Relaxed structures: P21/m Pt6Si5(001) on F-43m BeS(111)B

2 cells of Pt6Si5(001) on 4 of BeS(111)B, with [1-10] along [10-1]; the film is strained by −2.2% and −3.5% in the plane and +2.6% along its normal. The learned potential PET-MAD placed the film on the substrate, for up to three pairs of terminations. DFT then relaxed up to 6 Å on each side of the interface, with the rest of the substrate held and the rest of the film rigid, and the same atoms of each slab alone.

The interface (32 Be, 24 Pt, 32 S and 20 Si atoms), relaxed in r2SCAN+rVV10:
108
Lattice="6.8798 0 0 -3.4399 5.9581 0 0 0 50.4" pbc="T T F"
Be 1.721 1.104 6.778
Be 0.097 3.919 6.777
Be 3.347 3.92 6.778
S -0.061 1.952 6.863
S 3.503 1.951 6.862
S -1.717 4.966 6.883
S 1.722 5.04 6.862
Be -0.001 1.982 8.965
Be 3.446 1.982 8.964
Be 1.723 4.965 8.964
Be -1.718 4.963 9.053
S -0.001 0.001 9.698
S 3.446 0 9.698
S 1.723 2.977 9.704
S 5.162 2.973 9.698
Be 0 0 11.797
Be 3.44 0 11.797
Be -1.72 2.979 11.797
Be 1.72 2.979 11.797
S 1.72 0.993 12.499
S 5.16 0.993 12.499
S 0 3.972 12.499
S 3.44 3.972 12.499
Be 1.72 0.993 14.606
Be 5.16 0.993 14.606
Be 0 3.972 14.606
Be 3.44 3.972 14.606
S 0 1.986 15.308
S 3.44 1.986 15.308
S -1.72 4.965 15.308
S 1.72 4.965 15.308
Be 0 1.986 17.414
Be 3.44 1.986 17.414
Be -1.72 4.965 17.414
Be 1.72 4.965 17.414
S 0 0 18.117
S 3.44 0 18.117
S -1.72 2.979 18.117
S 1.72 2.979 18.117
Be 0 0 20.223
Be 3.44 0 20.223
Be -1.72 2.979 20.223
Be 1.72 2.979 20.223
S 1.72 0.993 20.925
S 5.16 0.993 20.925
S 0 3.972 20.925
S 3.44 3.972 20.925
Be 1.72 0.983 23.03
Be 5.145 0.982 23.008
Be -0.006 3.973 23.03
Be 3.451 3.976 23.048
S -0.026 1.968 23.695
S 3.442 1.975 23.724
S 1.715 4.968 23.724
S -1.701 4.973 23.787
Be 3.441 1.934 25.826
Be -0.042 1.958 25.777
Be 1.68 4.988 25.826
Be -1.634 5.01 25.938
S 1.673 2.95 26.374
S 5.141 2.983 26.52
S 3.44 5.933 26.523
S 3.525 0.045 26.715
Be 1.381 2.798 28.335
Si 5.003 2.839 28.828
Si 3.239 5.881 28.831
Pt 4.43 0.569 29.123
Pt 2.975 3.693 29.564
Pt 1.495 1.125 29.899
Pt -0.002 3.718 29.897
Si -0.327 5.779 31.121
Pt 5.946 1.457 31.385
Pt -2.298 4.642 31.551
Si 1.066 2.608 31.82
Pt 3.307 2.04 31.866
Pt 1.686 4.833 31.862
Si 4.995 2.94 33.22
Si 3.305 5.848 33.218
Si 2.743 1.582 34.109
Pt 0.224 2.126 34.057
Si 1.006 4.578 34.106
Pt -1.436 5.146 34.143
Pt 4.868 2.825 35.698
Pt 3.148 5.804 35.698
Pt 3.788 0.208 35.818
Pt 2.068 3.187 35.818
Si 0.076 2.05 36.629
Si -1.644 5.029 36.629
Si 3.501 2.053 37.53
Si 1.781 5.032 37.53
Pt 0.305 0.183 38.492
Pt -1.415 3.162 38.492
Pt 1.454 2.862 38.569
Pt -0.266 5.841 38.569
Si 5.16 1.004 39.56
Si 3.44 3.983 39.56
Si 1.654 0.97 40.465
Si -0.066 3.949 40.465
Pt 3.752 0.196 41.275
Pt 4.885 2.837 41.326
Pt 2.032 3.175 41.275
Pt 3.165 5.816 41.326
Pt 1.555 0.917 43.088
Si 5.948 1.464 43.12
Pt -0.165 3.896 43.088
Si 4.228 4.442 43.12
Si 3.845 0.249 43.671
Si 2.125 3.228 43.671

The strained slab of P21/m Pt6Si5(001) alone (24 Pt and 20 Si atoms), relaxed in r2SCAN+rVV10:
44
Lattice="6.8798 0 0 -3.4399 5.9581 0 0 0 28" pbc="T T F"
Si 4.868 2.727 6.769
Si 3.054 5.819 6.787
Pt 4.284 0.502 6.937
Pt 2.748 3.56 7.045
Pt 1.494 1.042 7.43
Pt -0.062 3.767 7.421
Si -0.497 5.676 8.875
Pt -0.843 1.504 8.96
Pt -2.461 4.541 9.009
Si 1.132 2.644 9.283
Pt 3.336 1.961 9.39
Pt 1.641 4.894 9.386
Si 4.973 2.895 10.764
Si 3.266 5.838 10.764
Si 2.713 1.554 11.615
Pt 0.227 2.115 11.579
Si 0.972 4.543 11.61
Pt -1.478 5.113 11.606
Pt 4.843 2.797 13.202
Pt 3.123 5.776 13.202
Pt 3.763 0.18 13.322
Pt 2.043 3.159 13.322
Si 0.051 2.023 14.133
Si -1.668 5.002 14.133
Si 3.476 2.025 15.034
Si 1.757 5.004 15.034
Pt 0.28 0.156 15.996
Pt -1.44 3.135 15.996
Pt 1.429 2.834 16.073
Pt -0.291 5.813 16.073
Si 5.136 0.977 17.064
Si 3.416 3.956 17.064
Si 1.63 0.943 17.969
Si -0.09 3.922 17.969
Pt 3.728 0.169 18.779
Pt 4.86 2.81 18.83
Pt 2.008 3.148 18.779
Pt 3.14 5.789 18.83
Pt 1.531 0.89 20.591
Si 5.924 1.436 20.623
Pt -0.189 3.869 20.591
Si 4.204 4.415 20.623
Si 3.821 0.221 21.175
Si 2.101 3.2 21.175

The interface (32 Be, 24 Pt, 32 S and 20 Si atoms), relaxed in r2SCAN+rVV10:
108
Lattice="6.8798 0 0 -3.4399 5.9581 0 0 0 50.4" pbc="T T F"
Be 1.721 1.104 7.15
Be 0.097 3.919 7.149
Be 3.347 3.92 7.15
S -0.061 1.952 7.235
S 3.503 1.951 7.234
S 1.722 5.04 7.235
S -1.717 4.966 7.255
Be -0.001 1.982 9.337
Be 3.446 1.982 9.336
Be 1.723 4.965 9.336
Be -1.718 4.963 9.426
S -0.001 0.001 10.07
S 3.446 0 10.07
S 1.723 2.977 10.076
S 5.162 2.973 10.071
Be 0 0 12.169
Be 3.44 0 12.169
Be -1.72 2.979 12.169
Be 1.72 2.979 12.169
S 1.72 0.993 12.871
S 5.16 0.993 12.871
S 0 3.972 12.871
S 3.44 3.972 12.871
Be 1.72 0.993 14.978
Be 5.16 0.993 14.978
Be 0 3.972 14.978
Be 3.44 3.972 14.978
S 0 1.986 15.68
S 3.44 1.986 15.68
S -1.72 4.965 15.68
S 1.72 4.965 15.68
Be 0 1.986 17.787
Be 3.44 1.986 17.787
Be -1.72 4.965 17.787
Be 1.72 4.965 17.787
S 0 0 18.489
S 3.44 0 18.489
S -1.72 2.979 18.489
S 1.72 2.979 18.489
Be 0 0 20.595
Be 3.44 0 20.595
Be -1.72 2.979 20.595
Be 1.72 2.979 20.595
S 1.72 0.993 21.297
S 5.16 0.993 21.297
S 0 3.972 21.297
S 3.44 3.972 21.297
Be 1.719 1 23.404
Be 5.159 0.973 23.389
Be -0.008 3.968 23.4
Be 3.446 3.967 23.4
S -0.026 1.979 24.086
S 3.463 1.978 24.086
S 1.719 4.943 24.114
S -1.721 4.975 24.093
Be -0.079 1.98 26.183
Be 3.514 1.98 26.184
Be 1.718 4.923 26.231
Be -1.722 4.97 26.192
S 1.717 2.866 26.814
S 0.03 5.945 26.89
S 3.406 5.945 26.888
S -1.723 3.056 26.972
Be 1.716 1.657 28.541
Pt 0.108 0.078 29.263
Pt 3.326 0.072 29.265
Pt -1.729 3.732 29.504
Pt 1.719 3.796 29.706
Si -0.037 2.293 29.864
Si 3.469 2.284 29.863
Si -1.723 5.525 31.043
Si 1.72 5.703 31.001
Pt 0.028 1.09 31.906
Pt 3.409 1.086 31.906
Si 5.16 2.975 31.89
Si 1.721 3.095 31.991
Pt -1.719 5.424 33.479
Pt 1.721 5.404 33.481
Pt -0.037 3.178 33.625
Pt 3.48 3.176 33.623
Si 0.005 0.868 34.436
Si 3.445 0.868 34.436
Si -1.724 3.835 35.337
Si 1.716 3.835 35.337
Pt 1.737 0.133 36.299
Pt 5.177 0.133 36.299
Pt -0.009 2.467 36.376
Pt 3.431 2.467 36.376
Si 0.009 4.723 37.342
Si 3.449 4.723 37.342
Si 1.718 1.729 38.24
Si 5.158 1.729 38.24
Pt -1.72 5.374 39.049
Pt 1.719 5.374 39.049
Pt -0.002 3.152 39.181
Pt 3.438 3.152 39.181
Pt 1.718 1.501 40.728
Pt 5.157 1.501 40.728
Si 0 5.662 40.799
Si 3.44 5.662 40.799
Si 0 3.021 41.661
Si 3.44 3.021 41.661
Si 1.716 0.553 43.127
Si 5.156 0.553 43.127
Pt -0.003 4.982 43.059
Pt 3.437 4.982 43.059
Pt 1.72 2.824 43.292
Pt 5.16 2.824 43.292

The strained slab of P21/m Pt6Si5(001) alone (24 Pt and 20 Si atoms), relaxed in r2SCAN+rVV10:
44
Lattice="6.8798 0 0 -3.4399 5.9581 0 0 0 28" pbc="T T F"
Si 3.438 1.809 7.095
Pt 0.002 5.515 7.082
Pt 3.439 5.86 7.115
Si 0.002 2.213 7.235
Pt -1.91 3.524 7.265
Pt 1.909 3.527 7.277
Si -1.735 5.491 8.672
Si 1.735 5.504 8.677
Si 5.131 2.828 9.52
Si 1.74 2.855 9.536
Pt 3.427 1.045 9.597
Pt 0.004 1.115 9.604
Pt -1.729 5.396 11.135
Pt 1.733 5.391 11.134
Pt -0.005 3.176 11.286
Pt 3.452 3.156 11.284
Si 0.002 0.854 12.088
Si 3.442 0.854 12.088
Si -1.727 3.821 12.989
Si 1.712 3.821 12.989
Pt 1.733 0.118 13.951
Pt 5.173 0.118 13.951
Pt -0.012 2.453 14.028
Pt 3.428 2.453 14.028
Si 0.006 4.708 14.995
Si 3.445 4.708 14.995
Si 1.714 1.715 15.892
Si 5.154 1.715 15.892
Pt -1.724 5.36 16.701
Pt 1.716 5.36 16.701
Pt -0.005 3.138 16.833
Pt 3.435 3.138 16.833
Pt 1.714 1.487 18.381
Pt 5.154 1.487 18.381
Si -0.003 5.648 18.451
Si 3.437 5.648 18.451
Si -0.003 3.007 19.313
Si 3.436 3.007 19.313
Pt -0.006 4.967 20.712
Pt 3.434 4.967 20.712
Si 1.713 0.538 20.779
Si 5.153 0.538 20.779
Pt 1.717 2.81 20.945
Pt 5.157 2.81 20.945

The interface (32 Be, 24 Pt, 32 S and 20 Si atoms), relaxed in r2SCAN+rVV10:
108
Lattice="6.8798 0 0 -3.4399 5.9581 0 0 0 50.4" pbc="T T F"
Be 1.721 1.104 6.877
Be 0.097 3.919 6.876
Be 3.347 3.92 6.877
S -0.061 1.952 6.962
S 3.503 1.951 6.962
S -1.717 4.966 6.982
S 1.722 5.04 6.962
Be -0.001 1.982 9.064
Be 3.446 1.982 9.064
Be 1.723 4.965 9.063
Be -1.718 4.963 9.153
S -0.001 0.001 9.797
S 3.446 0 9.797
S 1.723 2.977 9.803
S 5.162 2.973 9.798
Be 0 0 11.897
Be 3.44 0 11.897
Be -1.72 2.979 11.897
Be 1.72 2.979 11.897
S 1.72 0.993 12.599
S 5.16 0.993 12.599
S 0 3.972 12.599
S 3.44 3.972 12.599
Be 1.72 0.993 14.705
Be 5.16 0.993 14.705
Be 0 3.972 14.705
Be 3.44 3.972 14.705
S 0 1.986 15.407
S 3.44 1.986 15.407
S -1.72 4.965 15.407
S 1.72 4.965 15.407
Be 0 1.986 17.514
Be 3.44 1.986 17.514
Be -1.72 4.965 17.514
Be 1.72 4.965 17.514
S 0 0 18.216
S 3.44 0 18.216
S -1.72 2.979 18.216
S 1.72 2.979 18.216
Be 0 0 20.323
Be 3.44 0 20.323
Be -1.72 2.979 20.323
Be 1.72 2.979 20.323
S 1.72 0.993 21.025
S 5.16 0.993 21.025
S 0 3.972 21.025
S 3.44 3.972 21.025
Be 1.726 0.992 23.134
Be 5.159 1.006 23.111
Be 0.003 3.985 23.133
Be 3.45 3.983 23.125
S -0.005 1.988 23.837
S 3.449 1.998 23.809
S 1.733 4.991 23.796
S -1.717 4.966 23.852
Be 3.469 1.92 25.906
Be -0.007 1.996 25.943
Be 1.671 5.053 25.885
Be -1.638 4.999 25.975
S 1.742 3.035 26.481
S 0.018 0 26.665
S 3.466 0.022 26.675
S 5.148 2.969 26.672
Be 1.497 3.215 28.423
Si 5.095 2.898 29.029
Si -3.311 5.905 28.981
Si 2.989 1.614 29.726
Pt 0.324 2.126 29.865
Pt -1.294 5.081 29.851
Si 1.596 4.797 30.127
Pt 3.881 0.388 31.582
Pt 5.165 2.883 31.678
Pt 2.349 3.007 31.656
Pt 3.333 5.782 31.693
Si 0.323 2.038 32.5
Si -1.393 5.061 32.451
Si 3.76 2.029 33.441
Si 1.976 4.961 33.376
Pt 0.543 0.168 34.407
Pt -1.171 3.143 34.428
Pt -0.014 5.786 34.424
Pt 1.693 2.823 34.459
Si 5.375 0.97 35.415
Si 3.655 3.949 35.415
Si 1.917 0.972 36.313
Si 0.197 3.951 36.313
Pt 5.091 2.816 37.126
Pt 3.371 5.795 37.126
Pt 4.006 0.199 37.242
Pt 2.286 3.178 37.242
Si -0.771 1.405 38.828
Si -2.491 4.384 38.828
Pt 1.71 0.853 38.855
Pt -0.01 3.832 38.855
Si 3.838 0.095 39.682
Si 2.119 3.074 39.682
Pt 5.464 1.032 41.06
Pt 3.744 4.011 41.06
Si 0.762 0.303 41.359
Si -0.958 3.282 41.359
Pt 2.731 1.44 41.452
Pt 1.011 4.419 41.452
Pt 0.401 2.082 43.005
Pt -1.319 5.061 43.005
Pt 4.519 2.476 43.461
Pt 2.799 5.455 43.461
Si 4.062 0.225 43.561
Si 2.342 3.204 43.561

The strained slab of P21/m Pt6Si5(001) alone (24 Pt and 20 Si atoms), relaxed in r2SCAN+rVV10:
44
Lattice="6.8798 0 0 -3.4399 5.9581 0 0 0 28" pbc="T T F"
Si 3.471 5.875 6.844
Si 4.894 2.73 6.911
Si 2.729 1.48 7.196
Pt 0.356 2.271 7.405
Pt -1.209 4.988 7.401
Si 1.405 4.684 7.575
Pt 3.913 0.411 9.125
Pt 2.386 3.04 9.136
Pt 5.187 2.906 9.313
Pt 3.381 5.828 9.29
Si 0.381 2.082 10.044
Si -1.356 5.11 10.04
Si 1.969 4.998 10.929
Si 3.746 2.054 11.013
Pt 0.542 0.2 11.997
Pt 1.698 2.868 12.016
Pt -1.173 3.176 12.015
Pt -0.01 5.825 12.014
Si 5.378 1.004 12.995
Si 3.658 3.983 12.995
Si 1.919 1.006 13.893
Si 0.199 3.985 13.893
Pt 5.093 2.849 14.707
Pt 3.373 5.829 14.707
Pt 4.008 0.233 14.823
Pt 2.288 3.212 14.823
Pt 1.712 0.887 16.436
Si -0.769 1.439 16.409
Pt -0.008 3.866 16.436
Si -2.489 4.418 16.409
Si 3.841 0.129 17.263
Si 2.121 3.108 17.263
Pt 5.466 1.065 18.641
Pt 3.746 4.045 18.641
Si 0.764 0.337 18.94
Si -0.955 3.316 18.94
Pt 2.733 1.474 19.033
Pt 1.013 4.453 19.033
Pt 0.403 2.116 20.586
Pt -1.317 5.095 20.586
Pt 4.521 2.51 21.042
Pt 2.802 5.489 21.042
Si 4.064 0.259 21.142
Si 2.344 3.238 21.142
